Relaxed structures from a DFT study of interstitial Mo at the Frank partial of interstitial type in Si (Fd-3m)

They can include metastable forms and reference structures, such as a clean host or a free molecule. Learned potentials proposed many of the starting structures, and made any amorphous part.

The defect in the dipole's cell (MoSi624, charge +1, net moment 1 μB), relaxed in r2SCAN:
625
Lattice="20.0514 -20.3168 -0.0005 20.2121 20.3168 -0.0013 0 0 15.3992" pbc="T T T"
Si 25.36 -12.398 0.013
Si 25.373 -10.055 0.042
Si 18.655 -9.753 0.018
Si 14.126 -9.15 0.01
Si 20.904 -9.009 0.031
Si 14.14 -6.761 0.042
Mo 29.541 -1.525 0.03
Si 23.337 5.914 0.046
Si 25.569 6.795 0.026
Si 18.803 9.017 0.028
Si 21.051 9.769 0.009
Si 14.327 10.044 0.046
Si 14.344 12.386 0.016
Si 27.661 -9.532 0.078
Si 27.637 -7.148 0.082
Si 20.93 -6.657 0.062
Si 29.902 -6.585 0.081
Si 23.211 -5.974 0.071
Si 16.376 -5.893 0.06
Si 29.986 -4.183 0.057
Si 23.264 -3.595 0.096
Si 16.389 -3.515 0.105
Si 25.561 -2.892 0.102
Si 11.803 -2.809 0.117
Si 18.669 -2.737 0.106
Si 21.048 2.749 0.1
Si 27.969 2.828 0.069
Si 23.326 3.533 0.086
Si 16.457 3.599 0.12
Si 16.501 5.974 0.083
Si 9.779 6.554 0.117
Si 18.779 6.666 0.061
Si 12.045 7.13 0.1
Si 12.044 9.51 0.078
Si 25.626 -0.469 0.159
Si 18.721 -0.367 0.167
Si 27.947 0.29 0.226
Si 20.999 0.377 0.154
Si 14.17 2.89 0.151
Si 9.758 4.159 0.168
Si 14.179 0.47 0.265
Si 11.916 -0.295 0.421
Si 8.292 -1.336 1.477
Si 6.003 -1.135 1.607
Si 33.689 -1.111 1.725
Si 5.943 1.126 1.666
Si 33.777 1.156 1.734
Si 31.533 1.528 1.747
Si 22.074 18.35 1.749
Si 19.74 -19.147 1.778
Si 6.386 -4.762 1.845
Si 8.504 -3.63 1.843
Si 35.81 -1.943 1.772
Si 3.831 1.954 1.758
Si 37.807 1.985 1.777
Si 22.131 16.008 1.841
Si 19.925 19.158 1.776
Si 24.116 -16.064 1.878
Si 17.563 -15.989 1.863
Si 19.758 -15.202 1.871
Si 26.443 -13.256 1.937
Si 13.108 -13.152 1.892
Si 19.758 -12.87 1.906
Si 15.288 -12.201 1.905
Si 21.992 -12.146 1.92
Si 15.287 -9.85 1.933
Si 10.814 -9.559 1.9
Si 17.515 -9.005 1.947
Si 10.859 -7.183 1.892
Si 33.355 -4.75 1.916
Si 35.642 -4.248 1.878
Si 31.233 3.799 1.906
Si 6.362 4.736 1.898
Si 33.354 4.853 1.879
Si 26.736 6.052 1.945
Si 28.846 7.236 1.898
Si 22.2 9.031 1.936
Si 28.891 9.612 1.896
Si 24.427 9.892 1.918
Si 17.709 12.15 1.916
Si 24.434 12.25 1.886
Si 19.942 12.882 1.896
Si 13.258 13.242 1.939
Si 26.615 13.23 1.869
Si 19.939 15.213 1.862
Si 28.742 -10.448 2.009
Si 22.013 -9.811 1.953
Si 24.288 -9.188 1.969
Si 31.005 -7.502 2.003
Si 24.307 -6.826 1.996
Si 17.53 -6.646 1.981
Si 26.586 -6.214 2.015
Si 12.982 -6.024 1.971
Si 19.793 -5.876 1.99
Si 26.611 -3.808 2.035
Si 12.971 -3.59 2.031
Si 19.828 -3.513 2.022
Si 22.121 -2.788 2.024
Si 15.234 -2.735 2.037
Si 17.604 2.796 2.045
Si 24.501 2.75 2.003
Si 19.893 3.528 2.021
Si 26.761 3.609 1.984
Si 19.923 5.891 1.987
Si 13.112 6.199 2.029
Si 22.185 6.669 1.968
Si 15.392 6.819 2.005
Si 8.696 7.489 2.027
Si 15.415 9.181 1.973
Si 17.689 9.814 1.95
Si 10.957 10.433 2
Si 28.877 -3.168 2.113
Si 22.178 -0.412 2.06
Si 17.58 0.42 2.099
Si 24.466 0.353 2.077
Si 10.793 3.152 2.127
Si 13.073 3.793 2.067
Si 15.312 -0.342 2.161
Si 29.064 -0.777 2.439
Si 10.872 0.716 2.422
Si 8.819 -0.067 3.34
Si 30.961 0.121 3.511
Si 5.023 -1.923 3.555
Si 7.143 1.595 3.585
Si 20.739 -18.344 3.716
Si 32.588 -1.576 3.693
Si 2.866 -1.158 3.665
Si 36.821 -1.144 3.702
Si 2.828 1.154 3.685
Si 36.85 1.17 3.717
Si 34.716 1.959 3.672
Si 18.91 18.353 3.704
Si 20.829 -16.002 3.793
Si 23.047 -15.266 3.806
Si 16.483 -15.214 3.798
Si 23.079 -12.952 3.843
Si 16.443 -12.893 3.828
Si 18.655 -12.092 3.837
Si 11.961 -10.212 3.83
Si 9.709 -6.532 3.807
Si 5.181 -4.211 3.761
Si 9.728 -4.143 3.79
Si 32.269 -3.868 3.823
Si 7.444 3.878 3.82
Si 29.971 4.226 3.83
Si 34.53 4.251 3.796
Si 29.986 6.604 3.828
Si 32.132 7.744 3.818
Si 25.587 9.183 3.842
Si 27.743 10.26 3.822
Si 21.054 12.111 3.824
Si 27.786 12.624 3.799
Si 23.264 12.923 3.807
Si 16.618 12.954 3.838
Si 23.226 15.244 3.771
Si 16.653 15.268 3.808
Si 18.866 16.009 3.785
Si 25.36 -12.398 3.863
Si 25.375 -10.055 3.893
Si 18.657 -9.752 3.869
Si 27.66 -9.528 3.93
Si 14.124 -9.152 3.861
Si 20.905 -9.007 3.882
Si 27.659 -7.146 3.936
Si 14.14 -6.762 3.893
Si 20.929 -6.657 3.913
Si 29.928 -6.582 3.943
Si 23.208 -5.971 3.924
Si 16.377 -5.893 3.91
Si 21.054 2.748 3.943
Si 27.919 2.858 3.928
Si 23.334 3.529 3.926
Si 23.34 5.911 3.892
Si 16.501 5.974 3.931
Si 18.779 6.666 3.909
Si 25.573 6.787 3.87
Si 12.044 7.134 3.948
Si 18.803 9.017 3.877
Si 12.042 9.516 3.926
Si 21.05 9.77 3.857
Si 14.327 10.044 3.896
Si 14.342 12.387 3.866
Si 29.966 -4.193 3.966
Si 23.251 -3.594 3.952
Si 16.391 -3.514 3.953
Si 25.537 -2.888 3.967
Si 11.802 -2.81 3.966
Si 18.672 -2.737 3.952
Si 25.564 -0.464 4.038
Si 18.735 -0.366 4.006
Si 21.022 0.376 3.984
Si 14.17 2.888 3.999
Si 16.457 3.599 3.967
Si 9.758 4.158 4.017
Si 9.779 6.554 3.967
Si 27.829 0.336 4.135
Si 14.177 0.469 4.112
Si 11.915 -0.297 4.269
Si 8.287 -1.336 5.327
Si 5.997 -1.135 5.46
Si 5.942 1.125 5.517
Si 31.432 1.389 5.463
Si 35.864 -1.951 5.649
Si 33.767 -1.107 5.621
Si 33.71 1.155 5.559
Si 3.83 1.953 5.611
Si 22.072 18.349 5.601
Si 19.922 19.157 5.631
Si 19.741 -19.149 5.652
Si 24.116 -16.065 5.728
Si 17.565 -15.992 5.72
Si 19.76 -15.203 5.725
Si 13.092 -13.189 5.739
Si 10.858 -7.183 5.742
Si 6.385 -4.759 5.694
Si 33.341 -4.742 5.748
Si 35.633 -4.251 5.73
Si 8.503 -3.629 5.692
Si 37.809 1.982 5.663
Si 31.204 3.689 5.722
Si 6.361 4.735 5.748
Si 33.323 4.804 5.724
Si 24.432 12.25 5.734
Si 19.942 12.882 5.746
Si 26.613 13.233 5.718
Si 19.94 15.213 5.713
Si 22.132 16.008 5.693
Si 26.443 -13.257 5.787
Si 19.758 -12.871 5.759
Si 15.274 -12.22 5.755
Si 21.993 -12.146 5.771
Si 15.28 -9.864 5.783
Si 22.014 -9.81 5.803
Si 10.812 -9.56 5.752
Si 24.29 -9.186 5.819
Si 17.508 -9.013 5.797
Si 24.312 -6.823 5.844
Si 17.524 -6.652 5.831
Si 12.982 -6.025 5.821
Si 19.787 -5.88 5.841
Si 26.736 3.621 5.847
Si 19.922 5.891 5.834
Si 26.725 6.059 5.804
Si 22.184 6.668 5.814
Si 28.839 7.238 5.759
Si 22.199 9.031 5.783
Si 15.417 9.18 5.821
Si 28.888 9.613 5.752
Si 17.69 9.813 5.799
Si 24.425 9.892 5.763
Si 17.71 12.149 5.765
Si 13.258 13.249 5.787
Si 28.743 -10.45 5.858
Si 31.009 -7.513 5.855
Si 26.593 -6.208 5.861
Si 26.633 -3.8 5.878
Si 12.971 -3.59 5.88
Si 19.819 -3.517 5.874
Si 28.912 -3.159 5.906
Si 22.107 -2.788 5.879
Si 15.233 -2.735 5.885
Si 22.147 -0.412 5.92
Si 17.58 0.42 5.937
Si 24.42 0.352 5.944
Si 17.604 2.795 5.892
Si 24.481 2.751 5.861
Si 19.893 3.527 5.865
Si 13.075 3.791 5.915
Si 13.114 6.196 5.875
Si 15.393 6.817 5.854
Si 8.696 7.488 5.876
Si 10.96 10.426 5.855
Si 15.312 -0.341 6.005
Si 10.794 3.151 5.976
Si 28.849 -0.709 6.163
Si 10.876 0.715 6.27
Si 8.823 -0.067 7.187
Si 30.838 0.061 7.274
Si 5.016 -1.924 7.409
Si 7.148 1.594 7.433
Si 32.526 -1.591 7.511
Si 2.856 -1.161 7.523
Si 2.835 1.152 7.542
Si 34.611 1.936 7.531
Si 20.75 -18.346 7.577
Si 20.832 -16.004 7.645
Si 16.467 -15.227 7.648
Si 5.182 -4.212 7.612
Si 9.729 -4.141 7.639
Si 36.843 -1.144 7.578
Si 36.776 1.168 7.575
Si 34.508 4.235 7.647
Si 27.784 12.63 7.648
Si 23.228 15.243 7.622
Si 18.863 16.009 7.635
Si 18.926 18.353 7.572
Si 23.049 -15.266 7.656
Si 23.08 -12.953 7.692
Si 16.432 -12.905 7.677
Si 25.359 -12.399 7.712
Si 18.646 -12.099 7.686
Si 11.96 -10.222 7.677
Si 25.375 -10.056 7.741
Si 18.651 -9.758 7.718
Si 14.121 -9.158 7.709
Si 20.9 -9.012 7.73
Si 14.137 -6.767 7.742
Si 9.709 -6.529 7.656
Si 32.254 -3.886 7.667
Si 7.445 3.878 7.668
Si 29.971 4.174 7.66
Si 23.331 5.915 7.743
Si 29.995 6.569 7.668
Si 25.56 6.8 7.721
Si 32.128 7.73 7.664
Si 18.804 9.017 7.727
Si 25.581 9.192 7.693
Si 21.051 9.769 7.707
Si 14.328 10.043 7.743
Si 27.737 10.269 7.671
Si 21.053 12.11 7.675
Si 14.345 12.386 7.71
Si 23.264 12.921 7.658
Si 16.621 12.951 7.69
Si 16.651 15.265 7.655
Si 27.66 -9.532 7.778
Si 27.656 -7.151 7.781
Si 20.924 -6.662 7.761
Si 29.921 -6.577 7.783
Si 23.204 -5.976 7.771
Si 16.372 -5.897 7.759
Si 29.94 -4.179 7.802
Si 23.246 -3.6 7.799
Si 16.384 -3.518 7.803
Si 25.533 -2.893 7.809
Si 11.803 -2.808 7.815
Si 18.661 -2.739 7.801
Si 20.983 0.377 7.832
Si 21.039 2.75 7.794
Si 27.898 2.835 7.778
Si 14.172 2.89 7.849
Si 23.316 3.534 7.777
Si 16.46 3.598 7.817
Si 16.502 5.973 7.781
Si 9.78 6.551 7.815
Si 18.78 6.665 7.759
Si 12.047 7.123 7.796
Si 12.047 9.499 7.77
Si 25.517 -0.472 7.903
Si 18.711 -0.368 7.854
Si 9.759 4.157 7.866
Si 27.775 0.307 7.997
Si 14.183 0.471 7.961
Si 11.919 -0.295 8.118
Si 8.293 -1.336 9.175
Si 6.005 -1.135 9.306
Si 31.269 1.291 9.337
Si 5.952 1.125 9.367
Si 33.58 1.134 9.429
Si 19.723 -19.15 9.497
Si 6.386 -4.76 9.546
Si 8.505 -3.63 9.542
Si 35.82 -1.947 9.494
Si 33.705 -1.123 9.453
Si 3.842 1.953 9.459
Si 37.783 1.976 9.503
Si 22.131 16.007 9.543
Si 22.064 18.349 9.465
Si 19.911 19.156 9.504
Si 24.118 -16.065 9.578
Si 17.562 -15.997 9.565
Si 19.757 -15.206 9.573
Si 26.443 -13.26 9.636
Si 13.077 -13.206 9.589
Si 19.755 -12.874 9.606
Si 15.262 -12.231 9.602
Si 21.99 -12.148 9.619
Si 15.274 -9.872 9.631
Si 10.811 -9.56 9.596
Si 17.503 -9.019 9.645
Si 10.858 -7.183 9.589
Si 33.341 -4.753 9.588
Si 35.63 -4.253 9.575
Si 31.173 3.628 9.572
Si 6.362 4.733 9.597
Si 33.295 4.779 9.571
Si 26.718 6.065 9.645
Si 28.838 7.234 9.589
Si 22.199 9.031 9.636
Si 28.887 9.611 9.591
Si 24.425 9.892 9.618
Si 17.708 12.15 9.618
Si 24.433 12.249 9.586
Si 19.941 12.882 9.598
Si 13.258 13.239 9.632
Si 26.613 13.232 9.57
Si 19.94 15.213 9.562
Si 28.742 -10.457 9.705
Si 22.011 -9.813 9.652
Si 24.287 -9.191 9.667
Si 31.013 -7.541 9.678
Si 24.307 -6.827 9.693
Si 17.519 -6.658 9.679
Si 26.59 -6.217 9.707
Si 12.981 -6.025 9.67
Si 19.78 -5.886 9.688
Si 26.622 -3.806 9.725
Si 12.971 -3.59 9.73
Si 19.809 -3.523 9.721
Si 22.093 -2.793 9.723
Si 15.233 -2.735 9.737
Si 17.603 2.795 9.745
Si 24.463 2.751 9.708
Si 19.891 3.527 9.721
Si 26.717 3.63 9.682
Si 19.922 5.891 9.687
Si 13.114 6.197 9.728
Si 22.183 6.669 9.668
Si 15.394 6.818 9.704
Si 8.696 7.484 9.725
Si 15.416 9.181 9.67
Si 17.69 9.814 9.651
Si 10.962 10.408 9.691
Si 28.911 -3.186 9.758
Si 22.099 -0.416 9.762
Si 17.58 0.42 9.796
Si 24.348 0.352 9.779
Si 10.795 3.151 9.826
Si 13.075 3.792 9.767
Si 15.312 -0.341 9.86
Si 28.772 -0.721 9.993
Si 10.878 0.715 10.12
Si 8.826 -0.069 11.037
Si 5.03 -1.924 11.256
Si 30.741 -0.064 11.289
Si 7.154 1.594 11.285
Si 20.753 -18.345 11.412
Si 32.516 -1.615 11.379
Si 2.875 -1.159 11.368
Si 36.769 -1.147 11.445
Si 2.839 1.153 11.383
Si 36.749 1.166 11.412
Si 34.579 1.929 11.364
Si 18.873 18.356 11.432
Si 20.831 -16.003 11.493
Si 23.047 -15.268 11.505
Si 16.468 -15.228 11.491
Si 23.077 -12.956 11.541
Si 16.43 -12.905 11.522
Si 18.644 -12.101 11.533
Si 11.958 -10.215 11.523
Si 9.709 -6.532 11.505
Si 5.182 -4.213 11.462
Si 9.729 -4.143 11.489
Si 32.269 -3.912 11.517
Si 7.447 3.879 11.519
Si 29.956 4.202 11.494
Si 34.511 4.231 11.481
Si 29.985 6.59 11.507
Si 32.124 7.74 11.509
Si 25.585 9.185 11.546
Si 27.742 10.26 11.519
Si 21.054 12.11 11.525
Si 27.786 12.624 11.497
Si 23.265 12.921 11.508
Si 16.616 12.955 11.541
Si 23.227 15.242 11.472
Si 16.652 15.27 11.5
Si 18.863 16.011 11.484
Si 25.357 -12.404 11.561
Si 25.369 -10.064 11.59
Si 18.649 -9.761 11.567
Si 27.654 -9.543 11.625
Si 14.121 -9.155 11.558
Si 20.897 -9.016 11.579
Si 27.652 -7.167 11.626
Si 14.138 -6.765 11.591
Si 20.918 -6.666 11.609
Si 29.929 -6.639 11.604
Si 23.195 -5.983 11.619
Si 16.373 -5.896 11.609
Si 29.971 -4.275 11.605
Si 23.229 -3.608 11.643
Si 25.509 -2.906 11.65
Si 27.873 2.866 11.616
Si 23.322 3.534 11.636
Si 23.335 5.914 11.597
Si 16.501 5.974 11.632
Si 18.779 6.665 11.611
Si 25.568 6.791 11.577
Si 12.046 7.131 11.65
Si 18.803 9.016 11.578
Si 12.044 9.511 11.626
Si 21.05 9.769 11.559
Si 14.327 10.043 11.594
Si 14.341 12.386 11.561
Si 16.387 -3.516 11.654
Si 11.803 -2.809 11.666
Si 18.666 -2.739 11.655
Si 25.426 -0.481 11.723
Si 18.718 -0.367 11.715
Si 20.994 0.377 11.701
Si 27.623 0.35 11.745
Si 21.044 2.749 11.65
Si 14.171 2.889 11.701
Si 16.458 3.599 11.669
Si 9.76 4.158 11.717
Si 9.78 6.553 11.666
Si 14.18 0.47 11.814
Si 11.917 -0.295 11.97
Si 8.297 -1.336 13.027
Si 6.008 -1.135 13.158
Si 29.046 -0.88 13.187
Si 5.951 1.125 13.215
Si 31.301 1.442 13.179
Si 19.734 -19.148 13.328
Si 33.594 1.143 13.288
Si 3.84 1.954 13.306
Si 37.798 1.98 13.323
Si 22.075 18.348 13.299
Si 19.926 19.157 13.329
Si 24.118 -16.064 13.427
Si 17.56 -15.994 13.411
Si 19.755 -15.205 13.421
Si 13.093 -13.167 13.433
Si 10.813 -9.56 13.448
Si 10.859 -7.183 13.44
Si 6.387 -4.762 13.395
Si 33.365 -4.76 13.434
Si 35.642 -4.246 13.425
Si 8.505 -3.63 13.392
Si 35.733 -1.931 13.377
Si 33.584 -1.121 13.376
Si 31.21 3.749 13.399
Si 6.363 4.735 13.448
Si 33.333 4.832 13.407
Si 28.846 7.231 13.447
Si 28.89 9.608 13.444
Si 24.434 12.249 13.436
Si 19.942 12.881 13.446
Si 26.615 13.23 13.418
Si 19.938 15.213 13.411
Si 22.131 16.007 13.392
Si 26.443 -13.257 13.486
Si 19.753 -12.875 13.455
Si 15.277 -12.211 13.45
Si 21.988 -12.152 13.469
Si 15.281 -9.858 13.48
Si 22.006 -9.818 13.502
Si 24.281 -9.2 13.516
Si 17.51 -9.011 13.495
Si 31.005 -7.515 13.545
Si 24.295 -6.841 13.539
Si 17.525 -6.651 13.53
Si 26.571 -6.237 13.548
Si 12.982 -6.024 13.52
Si 19.787 -5.881 13.54
Si 28.87 -3.268 13.453
Si 19.922 5.891 13.538
Si 26.73 6.056 13.507
Si 22.184 6.669 13.519
Si 22.2 9.031 13.486
Si 15.415 9.181 13.522
Si 17.689 9.813 13.5
Si 24.426 9.892 13.467
Si 17.709 12.149 13.466
Si 13.256 13.235 13.49
Si 28.741 -10.452 13.556
Si 26.592 -3.84 13.559
Si 12.971 -3.59 13.58
Si 19.82 -3.517 13.575
Si 22.108 -2.791 13.58
Si 15.233 -2.735 13.587
Si 22.133 -0.414 13.635
Si 17.603 2.796 13.596
Si 24.482 2.753 13.567
Si 19.891 3.528 13.573
Si 26.742 3.616 13.559
Si 13.074 3.793 13.617
Si 13.113 6.198 13.578
Si 15.393 6.819 13.554
Si 8.697 7.486 13.576
Si 10.958 10.424 13.556
Si 15.311 -0.341 13.711
Si 17.579 0.42 13.65
Si 24.399 0.358 13.664
Si 10.794 3.152 13.677
Si 10.876 0.717 13.971
Si 8.824 -0.067 14.889
Si 5.026 -1.925 15.104
Si 7.148 1.595 15.136
Si 2.869 -1.159 15.213
Si 30.81 0.453 15.211
Si 2.836 1.154 15.229
Si 36.799 1.175 15.24
Si 34.646 1.962 15.187
Si 20.75 -18.343 15.254
Si 20.831 -16.001 15.341
Si 16.473 -15.218 15.341
Si 5.182 -4.213 15.31
Si 9.729 -4.143 15.34
Si 32.311 -1.575 15.296
Si 36.821 -1.14 15.256
Si 34.511 4.255 15.334
Si 27.787 12.625 15.348
Si 23.227 15.243 15.321
Si 18.863 16.01 15.333
Si 18.91 18.353 15.255
Si 23.049 -15.265 15.355
Si 23.08 -12.952 15.391
Si 16.437 -12.895 15.373
Si 18.651 -12.094 15.384
Si 11.963 -10.209 15.376
Si 9.71 -6.532 15.356
Si 32.303 -3.919 15.368
Si 7.445 3.879 15.369
Si 30.009 4.215 15.366
Si 30.004 6.596 15.367
Si 32.138 7.749 15.364
Si 25.585 9.188 15.395
Si 27.743 10.262 15.369
Si 21.054 12.11 15.374
Si 23.265 12.921 15.357
Si 16.62 12.953 15.388
Si 16.652 15.267 15.354
